Relaxed structures from a DFT study of the intrinsic stacking fault on (111) in a random zinc-blende Zn0.833Mg0.167Se alloy

They can include metastable forms and reference structures, such as a clean host or a free molecule. Learned potentials proposed many of the starting structures, and made any amorphous part.

The alloy (Mg12Se72Zn60), relaxed in r2SCAN:
144
Lattice="12.1204 -6.9977 0 0 13.9954 0 -2.0201 1.1663 19.8083" pbc="T T T"
Zn 8.139 -4.661 0.414
Zn 1.994 -1.138 0.422
Zn 6.073 -1.126 0.413
Zn 8.076 2.338 0.44
Zn 12.064 2.359 0.425
Mg 2.006 5.817 0.433
Zn 6.089 5.795 0.403
Zn 10.12 5.828 0.415
Mg 4.036 9.345 0.4
Zn 10.084 -1.147 0.451
Zn 0.002 2.298 0.481
Zn 4.056 2.3 0.452
Se 8.162 -4.638 2.863
Se 2.037 -1.159 2.891
Se 10.08 -1.158 2.912
Se 6.047 -1.067 2.874
Se 0.019 2.324 2.941
Se 4.029 2.358 2.912
Se 8.081 2.351 2.911
Se 5.999 5.786 2.863
Se 10.203 5.772 2.873
Se -0.021 9.306 2.894
Se 1.987 5.824 2.995
Se 3.96 9.286 2.957
Mg 6.065 -3.479 3.718
Zn 10.137 -3.481 3.738
Zn 0.034 -0.006 3.734
Zn 4.026 0.047 3.71
Zn 8.075 0.028 3.725
Zn 6.052 3.485 3.736
Zn 10.112 3.475 3.735
Zn -0.039 6.991 3.74
Zn 4.026 6.959 3.748
Mg 8.11 6.959 3.708
Zn 1.964 10.508 3.711
Zn 2.019 3.496 3.768
Se 10.107 -3.512 6.207
Se -0.001 0.022 6.193
Se 8.042 -0.019 6.187
Se 4.033 0.103 6.164
Se 2.02 3.519 6.229
Se 6.08 3.503 6.204
Se 10.082 3.483 6.202
Se -0.101 6.946 6.186
Se 4.137 6.954 6.195
Se 1.938 10.541 6.162
Se 8.132 6.967 6.265
Se 6.124 10.456 6.268
Zn 10.119 -5.826 7.049
Mg 4.034 -2.289 7.039
Zn 8.114 -2.336 7.045
Zn 10.041 1.147 7.002
Zn 2.004 1.193 7.019
Zn 6.063 1.187 7.019
Zn -0.015 4.645 7.039
Zn 4.064 4.648 7.031
Mg 2.007 8.126 6.99
Zn 6.128 8.127 7.045
Zn -0.052 11.699 7.005
Zn 8.087 4.647 7.056
Se 10.119 -5.818 9.51
Se 8.089 -2.344 9.505
Se 10.027 1.108 9.456
Se 2.011 1.186 9.48
Se 6.054 1.167 9.487
Se 8.092 4.645 9.517
Se -0.001 4.654 9.508
Se 4.056 4.665 9.495
Se 2.021 8.084 9.531
Se 6.136 8.128 9.491
Se -0.021 11.74 9.464
Se 4.03 -2.246 9.585
Zn 8.107 -4.669 10.319
Zn 10.098 -1.191 10.327
Zn 1.98 -1.119 10.333
Zn 6.097 -1.148 10.335
Zn 0.009 2.335 10.323
Zn 4.034 2.335 10.27
Zn 8.071 2.312 10.301
Zn 6.08 5.82 10.312
Zn 10.085 5.857 10.328
Mg -0.037 9.335 10.337
Zn 2.025 5.777 10.351
Mg 4.065 9.326 10.381
Se 3.988 2.356 12.717
Se 8.081 -4.663 12.783
Se 6.148 -1.205 12.792
Se 10.136 -1.182 12.794
Se 0.001 2.321 12.783
Se 8.151 2.3 12.756
Se 2.015 5.832 12.819
Se 10.073 5.838 12.798
Se 6.055 5.924 12.771
Se 1.922 12.79 12.79
Se -0.005 9.334 12.889
Se 4.018 9.343 12.925
Zn 10.105 -3.519 13.573
Mg 4.029 -0.026 13.616
Zn 8.135 -0.004 13.602
Zn 2.01 3.496 13.596
Mg 6.071 3.518 13.608
Zn 10.101 3.515 13.636
Zn 0.002 7.001 13.642
Zn 8.079 7.024 13.622
Zn 6.075 10.476 13.643
Zn -0.043 13.999 13.626
Zn 4.028 7 13.652
Zn 1.992 10.504 13.692
Se 10.1 -3.581 16.021
Se 0.007 0.007 16.092
Se 8.085 0.084 16.062
Se 2.113 3.439 16.054
Se 10.083 3.549 16.094
Se 4.036 6.965 16.11
Se 8.067 6.994 16.093
Se -0.013 7.068 16.098
Se 5.994 10.448 16.097
Se 2.005 10.529 16.15
Se 4.064 -0.006 16.173
Se 6.075 3.507 16.164
Mg 8.076 -2.327 16.92
Zn 2.033 1.146 16.94
Zn 10.083 1.235 16.91
Mg 0.031 4.633 16.906
Zn 4.057 4.647 16.949
Zn 8.077 4.684 16.949
Zn 6.045 8.134 16.933
Zn 10.095 8.131 16.913
Zn 2.037 8.178 16.891
Zn -0.029 11.691 16.928
Zn 4.04 -2.332 16.955
Zn 6.073 1.188 16.962
Se 2.088 8.117 19.343
Se 10.087 -5.823 19.388
Se 4.131 -2.285 19.413
Se 2.013 1.153 19.407
Se 6.07 1.186 19.422
Se 10.03 1.219 19.377
Se 4.037 4.635 19.413
Se 8.047 4.682 19.409
Se 6.079 8.161 19.409
Se -0.091 11.713 19.387
Se 8.13 -2.314 19.474
Se 0.001 4.564 19.453

The alloy (Mg12Se72Zn60), relaxed in r2SCAN:
144
Lattice="12.1204 -6.9977 0 0 13.9954 0 0 -2.3326 19.8082" pbc="T T T"
Zn 8.091 -4.631 0.438
Zn 2.011 -1.184 0.435
Zn 6.066 -1.193 0.42
Mg 4.032 2.299 0.45
Zn 8.107 2.3 0.405
Zn 1.961 5.87 0.441
Mg 6.06 5.851 0.401
Zn 10.158 5.852 0.387
Zn 0.019 9.322 0.416
Zn 4.015 9.354 0.425
Zn 12.095 -4.673 0.464
Zn 10.107 -1.151 0.47
Se 10.187 5.868 2.84
Se 12.097 -4.669 2.922
Se 8.061 -4.57 2.893
Se 2.037 -1.164 2.906
Se 6.042 -1.135 2.89
Se 10.102 -1.144 2.933
Se 8.02 2.29 2.866
Se 1.997 5.814 2.907
Se 0.101 9.271 2.874
Se 4.055 9.339 2.892
Se 4.011 2.321 3.006
Se 5.98 5.789 2.958
Zn 10.093 -3.474 3.729
Zn 6.04 -3.442 3.707
Zn 0.04 0.01 3.743
Zn 8.063 -0.011 3.736
Zn 1.979 3.49 3.733
Mg 10.132 3.47 3.699
Zn 3.985 7.013 3.717
Mg 8.09 7.011 3.722
Zn 2.052 10.503 3.719
Zn 4.035 -0.008 3.767
Zn 6.049 3.462 3.751
Zn 0.011 6.98 3.752
Se 10.062 -3.518 6.192
Se 6.051 -3.391 6.162
Se 0.009 -0.018 6.209
Se 4.038 0.018 6.227
Se 8.095 0.004 6.204
Se 12.101 -0.013 6.214
Se 1.917 3.447 6.183
Se 6.157 3.456 6.198
Se 3.96 7.044 6.167
Se 2.019 10.524 6.182
Se 10.152 3.469 6.259
Se 8.148 6.953 6.271
Zn 10.137 -5.837 7.045
Zn 12.062 -2.353 7.003
Zn 4.022 -2.306 7.02
Zn 8.082 -2.311 7.02
Zn 2.005 1.147 7.038
Zn 6.081 1.149 7.032
Mg 4.025 4.627 6.989
Zn 8.15 4.625 7.049
Zn 1.97 8.207 7.001
Mg 6.059 8.211 7.035
Zn 10.102 1.151 7.056
Zn 0.018 11.665 7.051
Se 10.11 -5.844 9.505
Se 12.046 -2.391 9.456
Se 4.03 -2.31 9.481
Se 8.073 -2.327 9.489
Se 10.106 1.149 9.518
Se 2.02 1.156 9.507
Se 6.074 1.167 9.497
Se 4.04 4.585 9.531
Se 8.158 4.627 9.494
Se 1.999 8.247 9.459
Se 0.018 11.675 9.512
Se 6.052 8.254 9.581
Zn 12.118 -4.69 10.326
Zn 8.12 -4.644 10.33
Zn 2.028 -1.163 10.325
Zn 6.051 -1.162 10.276
Zn 10.092 -1.184 10.302
Zn 8.095 2.323 10.323
Zn 12.102 2.356 10.328
Mg 1.981 5.84 10.328
Zn 10.127 5.827 10.322
Zn 4.001 9.379 10.328
Zn 4.045 2.279 10.354
Mg 6.085 5.828 10.375
Se 6.006 -1.143 12.725
Se 8.174 -4.702 12.787
Se 2.019 -1.182 12.785
Se 10.177 -1.201 12.757
Se 0.038 2.313 12.792
Se 4.04 2.329 12.823
Se 12.091 2.331 12.798
Se 8.068 2.426 12.783
Se 10.103 5.83 12.787
Se 3.945 9.29 12.783
Se 2.014 5.836 12.879
Se 6.042 5.843 12.917
Mg 6.054 -3.53 13.61
Zn 10.162 -3.505 13.604
Zn 0.005 -0.022 13.577
Zn 4.024 -0.007 13.606
Mg 8.097 0.014 13.606
Zn 2.026 3.503 13.628
Zn 10.099 3.52 13.625
Zn 0.005 7.01 13.648
Zn 8.096 6.981 13.635
Zn 1.976 10.492 13.619
Zn 6.041 3.509 13.67
Zn 4.014 7.002 13.675
Se -0.001 -0.082 16.027
Se 10.116 -3.417 16.063
Se 4.121 -0.065 16.068
Se 12.115 0.044 16.109
Se 6.04 3.485 16.135
Se 10.091 3.489 16.096
Se 2.011 3.572 16.079
Se 4.027 7.027 16.128
Se 8.012 6.962 16.088
Se 2.025 10.489 16.083
Se 6.094 -3.518 16.167
Se 8.114 -0.003 16.16
Mg 10.093 -5.826 16.927
Zn 4.056 -2.38 16.921
Zn 6.091 1.143 16.914
Mg 2.038 1.156 16.914
Zn 0 4.721 16.916
Zn 4.022 4.701 16.92
Zn 8.076 4.653 16.918
Zn 2.013 8.181 16.934
Zn 0.004 11.626 16.907
Zn 8.099 -2.324 16.963
Zn 10.109 1.18 16.964
Zn 6.045 8.152 16.957
Se 4.035 -2.431 19.38
Se 8.091 -2.362 19.423
Se 12.086 -2.316 19.39
Se 6.12 1.118 19.361
Se 10.12 1.171 19.428
Se 3.95 4.712 19.384
Se 8.166 4.722 19.385
Se 6.058 8.143 19.419
Se 2.006 8.173 19.4
Se 0.038 11.681 19.38
Se 10.107 -5.805 19.482
Se 1.948 1.209 19.463

The alloy (Mg12Se72Zn60), relaxed in r2SCAN:
144
Lattice="12.1204 -6.9977 0 0 13.9954 0 2.0201 1.1663 19.8071" pbc="T T T"
Zn 6.039 -1.144 0.424
Zn 10.127 -1.107 0.444
Zn 0.065 2.332 0.433
Zn 8.09 2.313 0.423
Zn 12.118 2.337 0.441
Mg 6.047 5.808 0.418
Zn 10.129 5.802 0.403
Zn 1.992 5.853 0.439
Mg 8.079 9.335 0.425
Zn 3.978 9.353 0.426
Zn 2.033 12.82 0.413
Zn 4.045 2.304 0.469
Se 12.211 -4.645 2.879
Se 6.08 -1.158 2.893
Se 10.092 -1.057 2.896
Se 4.066 2.33 2.931
Se 8.064 2.366 2.891
Se 12.122 2.352 2.91
Se 1.996 5.841 2.903
Se 10.04 5.789 2.863
Se 4.017 9.306 2.895
Se 2.123 12.768 2.872
Se 6.027 5.822 2.983
Se 7.999 9.284 2.976
Mg 10.11 -3.478 3.717
Zn 4.074 -0.001 3.727
Zn 12.121 0.034 3.736
Zn 8.064 0.06 3.708
Zn 2.065 3.519 3.738
Zn 10.089 3.485 3.728
Zn 4 6.988 3.731
Mg 12.153 6.952 3.716
Zn 2.03 10.473 3.737
Zn 6.001 10.51 3.715
Zn 6.062 3.5 3.767
Zn 8.064 6.953 3.751
Se 4.039 0.027 6.188
Se 12.086 -0.018 6.194
Se 8.072 0.109 6.163
Se 2.03 3.488 6.207
Se 6.062 3.522 6.227
Se 10.12 3.502 6.198
Se 3.941 6.946 6.179
Se 8.178 6.952 6.197
Se 2.001 10.481 6.204
Se 5.978 10.544 6.165
Se 10.166 -3.539 6.269
Se 12.172 6.966 6.271
Mg 8.076 -2.285 7.037
Zn 12.156 -2.338 7.046
Zn 2.039 1.174 7.05
Zn 6.043 1.196 7.018
Zn 10.104 1.188 7.019
Zn 4.027 4.647 7.039
Zn 8.106 4.646 7.032
Zn 1.966 8.145 7.004
Mg 6.048 8.127 6.986
Zn 10.169 8.128 7.048
Zn 3.987 11.704 7.001
Zn 12.125 4.645 7.059
Se 12.128 -2.344 9.507
Se 2.036 1.18 9.512
Se 6.048 1.188 9.479
Se 10.093 1.169 9.487
Se 12.128 4.644 9.52
Se 4.038 4.654 9.508
Se 8.096 4.664 9.495
Se 1.945 8.103 9.457
Se 6.062 8.084 9.528
Se 10.177 8.127 9.495
Se 4.019 11.743 9.459
Se 8.069 -2.244 9.584
Zn 12.146 -4.668 10.326
Zn 6.019 -1.117 10.33
Zn 10.137 -1.147 10.336
Zn 4.046 2.334 10.325
Zn 8.072 2.335 10.27
Zn 12.111 2.312 10.302
Zn 2.016 5.805 10.33
Zn 6.065 5.778 10.347
Zn 10.117 5.821 10.319
Mg 4.002 9.336 10.326
Zn 2.004 12.853 10.325
Mg 8.106 9.327 10.38
Se 8.029 2.357 12.717
Se 12.122 -4.661 12.793
Se 5.964 -1.205 12.785
Se 10.192 -1.201 12.794
Se 4.038 2.316 12.786
Se 12.194 2.3 12.757
Se 2.055 5.811 12.798
Se 6.057 5.829 12.814
Se 10.09 5.927 12.779
Se 1.997 12.83 12.794
Se 4.033 9.332 12.875
Se 8.065 9.342 12.924
Zn 3.999 -0.002 13.631
Mg 8.07 -0.026 13.613
Zn 12.18 -0.002 13.609
Zn 2.027 3.476 13.588
Zn 6.046 3.493 13.59
Mg 10.114 3.518 13.607
Zn 4.044 7 13.629
Zn 12.125 7.019 13.614
Zn 2.025 10.509 13.639
Zn 10.116 -3.511 13.651
Zn 8.058 7.002 13.663
Zn 6.032 10.499 13.67
Se 2.026 3.412 16.04
Se 6.142 3.435 16.046
Se 10.026 -3.533 16.108
Se 4.049 -0.004 16.098
Se 12.132 0.09 16.069
Se 8.048 6.968 16.126
Se 12.119 6.983 16.081
Se 4.027 7.066 16.082
Se 2.011 10.54 16.099
Se 6.036 10.52 16.121
Se 8.103 -0.007 16.17
Se 10.119 3.504 16.162
Zn 8.04 -2.333 16.95
Mg 12.122 -2.32 16.928
Zn 2.02 1.123 16.925
Zn 6.074 1.145 16.937
Mg 4.076 4.649 16.914
Zn 8.091 4.632 16.934
Zn 10.09 8.125 16.883
Zn 2.022 8.226 16.917
Zn 6.041 8.195 16.918
Zn 4.026 11.676 16.931
Zn 10.111 1.185 16.965
Zn 12.124 4.677 16.95
Se 10.168 8.116 19.337
Se 7.994 -2.296 19.405
Se 2.037 1.166 19.403
Se 6.045 1.172 19.404
Se 10.105 1.151 19.425
Se 8.074 4.564 19.389
Se 12.127 4.646 19.411
Se 2.024 8.194 19.391
Se 5.987 8.21 19.382
Se 4.003 11.677 19.396
Se 12.213 -2.273 19.479
Se 4.085 4.681 19.469

The alloy (Mg12Se72Zn60), relaxed in r2SCAN:
144
Lattice="12.1204 -6.9977 0 0 13.9954 0 0 -2.3326 19.8064" pbc="T T T"
Zn 10.145 -5.841 0.416
Zn 4.029 -2.293 0.411
Zn 8.079 -2.304 0.447
Zn 1.999 1.136 0.433
Zn 6.075 1.143 0.416
Zn 10.114 1.144 0.407
Zn 8.112 4.624 0.368
Zn 1.979 8.189 0.408
Mg 6.056 8.189 0.417
Zn 0.027 11.679 0.407
Zn 12.085 -2.321 0.458
Mg 4.02 4.649 0.465
Se 8.018 4.619 2.822
Se 10.187 -5.8 2.876
Se 4.031 -2.303 2.881
Se 8.074 -2.346 2.907
Se 6.062 1.135 2.89
Se 10.099 1.06 2.866
Se 2.046 1.167 2.896
Se 0.003 4.673 2.917
Se 1.98 8.184 2.883
Se 0.068 11.717 2.865
Se 4.027 4.667 3.022
Se 5.973 8.222 2.97
Zn 10.108 -3.488 3.72
Zn 6.032 -3.436 3.732
Zn 0.05 0.021 3.74
Zn 4.043 0.004 3.737
Zn 8.072 -0.03 3.733
Zn 1.988 3.476 3.732
Zn 6.063 3.451 3.723
Mg 10.118 3.469 3.699
Zn 0.001 6.985 3.743
Mg 8.087 7.003 3.722
Zn 2.036 10.514 3.711
Zn 3.971 7.029 3.752
Se 10.058 -3.522 6.189
Se 6.052 -3.368 6.183
Se 0.007 -0.02 6.21
Se 4.038 0.035 6.206
Se 8.103 0.006 6.205
Se 12.103 -0.014 6.211
Se 1.907 3.429 6.183
Se 6.164 3.451 6.177
Se 3.95 7.049 6.197
Se 2.02 10.529 6.18
Se 10.157 3.467 6.261
Se 8.149 6.945 6.271
Zn 10.136 -5.839 7.047
Zn 12.059 -2.356 7.002
Zn 4.016 -2.287 7.019
Zn 8.09 -2.304 7.033
Zn 2.003 1.138 7.046
Zn 6.085 1.149 7.026
Mg 4.023 4.615 6.961
Zn 8.151 4.618 7.048
Zn 1.96 8.216 7.015
Mg 6.062 8.22 7.02
Zn 10.108 1.15 7.061
Zn 0.02 11.665 7.054
Se 10.107 -5.845 9.506
Se 12.045 -2.392 9.455
Se 4.027 -2.305 9.479
Se 8.077 -2.327 9.498
Se 10.109 1.148 9.522
Se 2.019 1.152 9.512
Se 6.075 1.167 9.488
Se 4.041 4.581 9.509
Se 8.155 4.625 9.492
Se 1.997 8.249 9.468
Se 0.017 11.674 9.515
Se 6.053 8.255 9.573
Zn 12.115 -4.691 10.325
Zn 8.117 -4.647 10.336
Zn 2.025 -1.165 10.331
Zn 6.052 -1.159 10.271
Zn 10.096 -1.184 10.309
Zn 4.046 2.282 10.345
Zn 8.096 2.321 10.319
Zn 12.102 2.358 10.337
Mg 1.987 5.835 10.321
Zn 10.124 5.826 10.321
Zn 4.004 9.382 10.323
Mg 6.08 5.829 10.365
Se 6.009 -1.134 12.718
Se 8.172 -4.702 12.794
Se 2.02 -1.18 12.791
Se 10.179 -1.198 12.764
Se 0.035 2.314 12.791
Se 4.04 2.333 12.813
Se 12.096 2.334 12.805
Se 8.069 2.427 12.778
Se 10.099 5.831 12.785
Se 3.946 9.294 12.78
Se 2.018 5.836 12.873
Se 6.042 5.843 12.91
Mg 6.051 -3.519 13.604
Zn 10.16 -3.504 13.608
Zn 0.001 -0.022 13.574
Zn 4.026 0 13.599
Mg 8.097 0.019 13.611
Zn 2.025 3.502 13.623
Zn 10.1 3.52 13.619
Zn 0.012 7.009 13.648
Zn 8.093 6.978 13.641
Zn 1.983 10.495 13.629
Zn 6.043 3.508 13.663
Zn 4.017 7.005 13.671
Se 12.108 -7.085 16.022
Se 10.114 -3.416 16.069
Se 4.123 -0.051 16.059
Se 6.043 3.477 16.127
Se 10.093 3.481 16.088
Se 2.012 3.561 16.074
Se 0.004 7.036 16.11
Se 4.033 7.028 16.124
Se 8.005 6.952 16.097
Se 2.034 10.493 16.096
Se 6.082 -3.493 16.16
Se 8.11 0.006 16.166
Mg 10.084 -5.827 16.92
Zn 4.053 -2.349 16.935
Mg 2.031 1.141 16.903
Zn 6.085 1.145 16.928
Zn 8.076 4.632 16.915
Zn 0.007 4.715 16.912
Zn 4.03 4.693 16.895
Zn 2.021 8.179 16.932
Zn 6.046 8.178 16.936
Zn -0.001 11.62 16.897
Zn 8.093 -2.317 16.954
Zn 10.117 1.176 16.954
Se 3.964 4.697 19.35
Se 6.061 -5.734 19.388
Se 4.031 -2.307 19.398
Se 8.097 -2.333 19.409
Se 12.116 -2.342 19.381
Se 1.931 1.12 19.449
Se 6.105 1.122 19.379
Se 10.147 1.148 19.413
Se 8.151 4.626 19.379
Se 2.028 8.181 19.394
Se 0.01 11.65 19.365
Se 10.081 -5.829 19.474

The alloy (Mg12Se72Zn60), relaxed in r2SCAN:
144
Lattice="12.1204 -6.9977 0 0 13.9954 0 2.0201 1.1663 19.8072" pbc="T T T"
Zn 8.058 -2.292 0.448
Zn 12.108 -2.311 0.445
Zn 2.011 1.148 0.422
Zn 6.074 1.156 0.411
Zn 10.114 1.169 0.42
Mg 4.021 4.649 0.432
Zn 8.121 4.629 0.412
Zn 12.128 4.646 0.406
Zn 10.109 8.128 0.39
Zn 1.985 8.189 0.406
Mg 6.066 8.174 0.44
Zn 4.022 11.698 0.414
Se 10.037 8.104 2.838
Se 7.984 -2.269 2.904
Se 12.208 -2.283 2.896
Se 2.084 1.213 2.878
Se 6.053 1.193 2.882
Se 10.104 1.15 2.887
Se 8.084 4.631 2.887
Se 12.118 4.559 2.864
Se 2.027 8.166 2.881
Se 3.998 11.683 2.886
Se 4.075 4.675 2.981
Se 6.045 8.161 3.004
Mg 10.094 -3.488 3.689
Zn 4.059 0.015 3.717
Zn 12.134 0.027 3.727
Zn 8.06 0.055 3.707
Zn 10.093 3.464 3.727
Zn 8.073 6.944 3.728
Mg 12.138 6.96 3.714
Zn 2.019 10.472 3.729
Zn 5.997 10.527 3.726
Zn 2.064 3.517 3.755
Zn 6.079 3.495 3.759
Zn 4.006 6.996 3.757
Se 10.165 -3.548 6.248
Se 4.042 0.033 6.184
Se 12.082 -0.017 6.192
Se 8.077 0.124 6.164
Se 2.022 3.477 6.223
Se 6.066 3.528 6.223
Se 10.125 3.503 6.201
Se 3.928 6.941 6.203
Se 8.181 6.948 6.18
Se 2.005 10.481 6.201
Se 5.981 10.552 6.176
Se 12.176 6.964 6.272
Mg 8.086 -2.276 7.021
Zn 12.147 -2.338 7.042
Zn 6.045 1.202 7.02
Zn 10.109 1.193 7.029
Zn 4.023 4.639 7.044
Zn 8.11 4.646 7.032
Zn 1.957 8.149 7.014
Mg 6.049 8.125 6.966
Zn 10.169 8.124 7.042
Zn 3.987 11.711 7.004
Zn 2.041 1.167 7.062
Zn 12.131 4.644 7.059
Se 12.124 -2.344 9.503
Se 2.039 1.177 9.521
Se 6.05 1.192 9.48
Se 10.096 1.171 9.495
Se 12.132 4.645 9.521
Se 4.039 4.652 9.512
Se 8.098 4.667 9.492
Se 1.944 8.106 9.464
Se 6.065 8.084 9.513
Se 10.176 8.128 9.487
Se 4.02 11.746 9.46
Se 8.074 -2.24 9.572
Zn 12.144 -4.669 10.32
Zn 6.024 -1.116 10.324
Zn 10.137 -1.147 10.339
Zn 4.048 2.335 10.333
Zn 8.072 2.339 10.271
Zn 12.113 2.314 10.312
Zn 2.014 5.803 10.327
Zn 6.066 5.782 10.343
Zn 10.12 5.823 10.315
Mg 4.008 9.336 10.322
Zn 2.006 12.852 10.334
Mg 8.104 9.33 10.368
Se 8.027 2.359 12.718
Se 12.117 -4.666 12.785
Se 5.965 -1.203 12.78
Se 10.191 -1.204 12.797
Se 4.039 2.319 12.794
Se 12.197 2.297 12.766
Se 2.053 5.81 12.794
Se 6.056 5.83 12.811
Se 10.09 5.926 12.774
Se 1.997 12.829 12.803
Se 4.037 9.335 12.873
Se 8.063 9.343 12.912
Zn 10.114 -3.517 13.648
Zn 4.002 -0.002 13.631
Mg 8.071 -0.024 13.611
Zn 12.179 -0.007 13.614
Zn 2.017 3.473 13.58
Zn 6.048 3.498 13.6
Mg 10.115 3.517 13.604
Zn 4.042 7.002 13.621
Zn 12.122 7.019 13.616
Zn 2.03 10.507 13.647
Zn 8.06 7.005 13.654
Zn 6.036 10.503 13.67
Se 2 3.407 16.03
Se 10.028 -3.544 16.105
Se 4.055 -0.001 16.099
Se 12.135 0.081 16.076
Se 6.151 3.447 16.06
Se 8.056 6.974 16.115
Se 12.116 6.984 16.084
Se 4.03 7.067 16.073
Se 2.022 10.539 16.109
Se 6.052 10.531 16.122
Se 8.108 0.002 16.168
Se 10.128 3.503 16.157
Zn 8.065 -2.324 16.945
Mg 12.104 -2.327 16.943
Zn 2.02 1.119 16.914
Zn 6.078 1.148 16.935
Mg 4.052 4.641 16.878
Zn 8.113 4.649 16.929
Zn 12.129 4.678 16.942
Zn 10.088 8.122 16.9
Zn 2.024 8.221 16.916
Zn 6.05 8.197 16.891
Zn 4.039 11.68 16.93
Zn 10.117 1.185 16.959
Se 5.99 8.203 19.345
Se 8.073 -2.249 19.399
Se 2.029 1.141 19.387
Se 6.057 1.188 19.397
Se 10.121 1.177 19.415
Se 3.954 4.619 19.419
Se 8.14 4.631 19.382
Se 12.148 4.651 19.398
Se 10.15 8.104 19.359
Se 2.01 8.168 19.386
Se 4.044 11.678 19.39
Se 12.099 -2.328 19.502

The alloy (Mg12Se72Zn60), relaxed in r2SCAN:
144
Lattice="12.1204 -6.9977 0 0 13.9954 0 -2.0201 1.1663 19.8076" pbc="T T T"
Zn 10.143 -5.842 0.414
Zn 4.011 -2.283 0.41
Zn 8.102 -2.294 0.436
Zn 1.994 1.145 0.433
Zn 6.078 1.153 0.413
Zn 10.113 1.169 0.422
Mg 4.021 4.647 0.444
Zn 8.125 4.611 0.395
Zn 1.98 8.184 0.423
Mg 6.061 8.17 0.371
Zn 0.001 11.671 0.421
Zn -0.03 4.672 0.452
Se 10.169 -5.789 2.874
Se 3.95 -2.271 2.875
Se 8.158 -2.292 2.89
Se 6.061 1.149 2.884
Se 2.009 1.186 2.897
Se 10.107 1.165 2.889
Se 8.078 4.554 2.859
Se 0.03 4.679 2.91
Se 5.997 8.114 2.907
Se 2.005 8.164 2.904
Se -0.042 11.682 2.886
Se 4.043 4.637 2.995
Mg 6.049 -3.476 3.718
Zn 10.148 -3.477 3.731
Zn 0.017 0.011 3.726
Zn 4.021 0.046 3.705
Zn 8.09 0.018 3.72
Zn 10.101 3.473 3.729
Zn -0.018 6.995 3.713
Mg 8.106 6.955 3.726
Zn 1.962 10.515 3.687
Zn 2.012 3.494 3.762
Zn 6.068 3.455 3.755
Zn 4.009 6.971 3.751
Se 1.942 10.542 6.146
Se 10.105 -3.518 6.206
Se -0.001 0.027 6.189
Se 8.044 -0.018 6.187
Se 4.037 0.121 6.164
Se 2.01 3.524 6.226
Se 6.088 3.499 6.222
Se 10.086 3.482 6.201
Se -0.102 6.936 6.167
Se 4.122 6.961 6.201
Se 8.135 6.963 6.282
Se 6.122 10.456 6.269
Mg 4.034 -2.278 7.024
Zn 8.114 -2.336 7.042
Zn 10.047 1.145 6.996
Zn 2.002 1.198 7.02
Zn 6.07 1.186 7.035
Zn -0.023 4.643 7.043
Zn 4.06 4.648 7.024
Mg 1.993 8.131 6.983
Zn 6.123 8.126 7.043
Zn -0.046 11.701 6.996
Zn 10.121 -5.827 7.06
Zn 8.095 4.643 7.07
Se 10.119 -5.818 9.52
Se 8.086 -2.345 9.503
Se 10.027 1.106 9.451
Se 2.011 1.19 9.48
Se 6.056 1.167 9.5
Se 8.093 4.645 9.529
Se -0.003 4.655 9.51
Se 4.055 4.666 9.49
Se 2.017 8.086 9.525
Se 6.134 8.127 9.49
Se -0.018 11.744 9.455
Se 4.03 -2.243 9.575
Zn 8.103 -4.67 10.32
Zn 6.096 -1.152 10.339
Zn 10.093 -1.192 10.325
Zn 1.982 -1.117 10.327
Zn 0.01 2.336 10.329
Zn 4.033 2.339 10.272
Zn 8.076 2.311 10.307
Zn 2.026 5.78 10.346
Zn 6.077 5.822 10.316
Zn 10.09 5.855 10.332
Mg -0.039 9.338 10.329
Mg 4.062 9.329 10.372
Se 3.99 2.361 12.719
Se 8.078 -4.665 12.784
Se 6.152 -1.206 12.797
Se 10.134 -1.187 12.79
Se 0.004 2.317 12.79
Se 8.161 2.297 12.763
Se 2.02 5.831 12.813
Se 10.082 5.83 12.802
Se 6.051 5.926 12.775
Se 1.927 12.792 12.783
Se -0.001 9.335 12.879
Se 4.021 9.343 12.916
Zn 10.103 -3.525 13.572
Mg 4.033 -0.022 13.611
Zn 8.141 -0.006 13.611
Zn 2.009 3.499 13.6
Mg 6.079 3.517 13.604
Zn 0.003 7 13.621
Zn 8.084 7.018 13.612
Zn 6.072 10.476 13.649
Zn -0.036 13.993 13.634
Zn 10.113 3.509 13.65
Zn 4.023 7.006 13.662
Zn 1.997 10.506 13.679
Se 10.088 -3.591 16.02
Se 0.015 -0.003 16.102
Se 8.094 0.085 16.072
Se 2.106 3.451 16.059
Se 10.103 3.537 16.112
Se 4.021 6.979 16.125
Se 8.076 6.982 16.08
Se -0.017 7.062 16.072
Se 5.98 10.45 16.106
Se 2.01 10.534 16.132
Se 4.063 0.009 16.168
Se 6.088 3.507 16.158
Mg 8.066 -2.329 16.913
Zn 2.032 1.155 16.938
Zn 10.103 1.22 16.925
Mg 0.009 4.641 16.892
Zn 4.069 4.65 16.927
Zn 8.094 4.677 16.942
Zn 6.06 8.124 16.913
Zn 10.099 8.119 16.905
Zn 2.002 8.194 16.884
Zn -0.006 11.679 16.944
Zn 4.025 -2.313 16.951
Zn 6.076 1.189 16.956
Se 1.932 8.194 19.335
Se 4.041 -2.227 19.407
Se 2.01 1.202 19.4
Se 6.084 1.178 19.411
Se 10.089 1.161 19.398
Se -0.089 4.619 19.435
Se 4.095 4.628 19.379
Se 8.122 4.649 19.396
Se 6.143 8.106 19.376
Se 10.11 8.145 19.374
Se -0.007 11.679 19.409
Se 8.069 -2.335 19.463
